Relaxed structures: F-43m AlSb(110) on Immm CsS(101)

3 cells of AlSb(110) on 2 of CsS(101), with [1-1-2] along [010]; the film is strained by −2.9% and −3.9% in the plane and +2.4% along its normal. The learned potential PET-MAD placed the film on the substrate, for up to three pairs of terminations. DFT then relaxed up to 6 Å on each side of the interface, with the rest of the substrate held and the rest of the film rigid, and the same atoms of each slab alone.

The interface (33 Al, 20 Cs, 20 S and 33 Sb atoms), relaxed in r2SCAN+rVV10:
106
Lattice="4.2618 5.9651 0 -8.349 5.9651 0 0 0 60.48" pbc="T T F"
Cs -6.675 4.771 7.78
Cs -0.369 4.771 7.78
S 1.467 2.15 8.899
S -3.601 3.867 8.884
S 2.705 3.867 8.884
S -0.577 8.115 8.899
Cs -1.696 1.216 10.051
Cs -3.74 7.181 10.051
Cs -4.605 3.295 12.147
Cs 1.7 3.295 12.147
S -1.478 2.35 13.33
S -4.746 6.602 13.33
S 1.559 6.602 13.33
S -3.522 8.315 13.33
Cs -7.921 5.659 14.505
Cs -1.615 5.659 14.505
Cs -2.521 1.801 16.598
Cs -4.564 7.766 16.598
S 0.61 0.858 17.774
S -2.658 5.11 17.774
S 3.648 5.11 17.774
S -1.434 6.823 17.774
Cs -5.832 4.167 18.949
Cs 0.473 4.167 18.949
Cs -0.432 0.309 21.042
Cs -2.476 6.274 21.042
S -0.569 3.618 22.218
S -5.651 5.331 22.218
S 0.655 5.331 22.218
S -2.613 9.583 22.218
Cs 0.54 8.623 23.114
Cs -5.747 8.596 23.208
Cs -0.289 4.72 25.512
Cs -6.581 4.835 25.735
S -3.361 3.757 26.258
S -0.415 8.089 26.309
S -6.02 8.602 26.599
Cs -3.198 6.926 27.775
Cs 2.364 7.122 27.89
S -6.625 7.355 28.188
Sb -0.284 4.426 29.839
Sb -4.417 10.265 29.846
Sb -4.532 4.242 29.885
Al 1.787 2.735 30.047
Al -2.359 3.219 30.835
Al -2.373 9.06 30.839
Al -4.556 5.531 32.247
Al -0.233 5.56 32.244
Al -4.358 11.474 32.23
Sb -6.59 7.182 32.265
Sb 1.894 7.098 32.409
Sb -2.392 7.033 32.46
Sb -4.509 4.156 34.546
Sb -0.272 4.164 34.538
Sb -4.449 10.125 34.543
Al -2.389 2.61 34.615
Al 1.806 2.567 34.55
Al -2.357 8.563 34.624
Al -4.473 5.562 36.804
Al -0.27 5.562 36.804
Al 3.934 5.562 36.804
Sb -6.571 7.113 36.804
Sb -2.367 7.113 36.804
Sb 1.837 7.113 36.804
Al -2.401 2.58 39.036
Al 1.803 2.58 39.036
Sb -4.498 4.131 39.036
Sb -0.294 4.131 39.036
Al -2.343 8.545 39.036
Sb -4.44 10.096 39.036
Al -4.473 5.562 41.268
Al -0.27 5.562 41.268
Al 3.934 5.562 41.268
Sb -6.571 7.113 41.268
Sb -2.367 7.113 41.268
Sb 1.837 7.113 41.268
Al -2.401 2.58 43.5
Al 1.803 2.58 43.5
Sb -4.498 4.131 43.5
Sb -0.294 4.131 43.5
Al -2.343 8.545 43.5
Sb -4.44 10.096 43.5
Al -4.473 5.562 45.731
Al -0.27 5.562 45.731
Al 3.934 5.562 45.731
Sb -6.571 7.113 45.732
Sb -2.367 7.113 45.732
Sb 1.837 7.113 45.732
Al -2.404 2.603 47.925
Al 1.8 2.603 47.925
Al -2.346 8.569 47.925
Sb -4.501 4.163 47.991
Sb -0.298 4.163 47.991
Sb -4.443 10.128 47.991
Sb -6.575 7.106 50.125
Sb -2.372 7.106 50.125
Sb 1.832 7.106 50.125
Al -4.477 5.53 50.307
Al -0.273 5.53 50.307
Al 3.93 5.53 50.307
Al -2.412 3.098 51.861
Al 1.792 3.097 51.861
Al -2.353 9.063 51.861
Sb -4.511 4.372 52.716
Sb -0.307 4.372 52.716
Sb -4.453 10.337 52.716

The strained slab of F-43m AlSb(110) alone (33 Al and 33 Sb atoms), relaxed in r2SCAN+rVV10:
66
Lattice="4.2618 5.9651 0 -8.349 5.9651 0 0 0 36" pbc="T T F"
Sb -4.51 4.366 6.541
Sb -0.306 4.366 6.541
Sb -4.451 10.331 6.541
Al -2.41 3.072 7.377
Al 1.793 3.073 7.377
Al -2.353 9.037 7.377
Al -4.481 5.519 8.96
Al -0.277 5.519 8.96
Al 3.926 5.519 8.96
Sb -6.578 7.091 9.132
Sb -2.374 7.092 9.132
Sb 1.83 7.091 9.132
Al -2.404 2.589 11.343
Al 1.799 2.589 11.343
Sb -4.501 4.154 11.271
Sb -0.297 4.154 11.271
Al -2.346 8.554 11.343
Sb -4.443 10.12 11.271
Al -4.477 5.55 13.539
Al -0.273 5.55 13.539
Al 3.93 5.55 13.539
Sb -6.574 7.101 13.539
Sb -2.371 7.101 13.539
Sb 1.833 7.101 13.539
Al -2.404 2.567 15.77
Al 1.799 2.567 15.77
Sb -4.502 4.118 15.771
Sb -0.298 4.118 15.771
Al -2.346 8.532 15.77
Sb -4.443 10.083 15.771
Al -4.477 5.55 18.002
Al -0.273 5.55 18.002
Al 3.93 5.55 18.002
Sb -6.574 7.101 18.003
Sb -2.371 7.101 18.003
Sb 1.833 7.101 18.003
Al -2.404 2.567 20.234
Al 1.799 2.567 20.234
Sb -4.502 4.118 20.234
Sb -0.298 4.118 20.234
Al -2.346 8.532 20.234
Sb -4.443 10.083 20.234
Al -4.477 5.55 22.466
Al -0.273 5.55 22.466
Al 3.93 5.55 22.466
Sb -6.574 7.101 22.466
Sb -2.371 7.101 22.466
Sb 1.833 7.101 22.466
Al -2.407 2.591 24.659
Al 1.796 2.591 24.659
Sb -4.505 4.151 24.726
Sb -0.301 4.15 24.726
Al -2.349 8.556 24.659
Sb -4.447 10.116 24.726
Sb -6.579 7.093 26.86
Sb -2.376 7.093 26.86
Sb 1.828 7.093 26.86
Al -4.481 5.518 27.042
Al -0.277 5.518 27.042
Al 3.927 5.518 27.042
Al -2.415 3.085 28.596
Al 1.788 3.085 28.596
Al -2.357 9.05 28.596
Sb -4.514 4.359 29.45
Sb -0.311 4.359 29.45
Sb -4.456 10.324 29.45
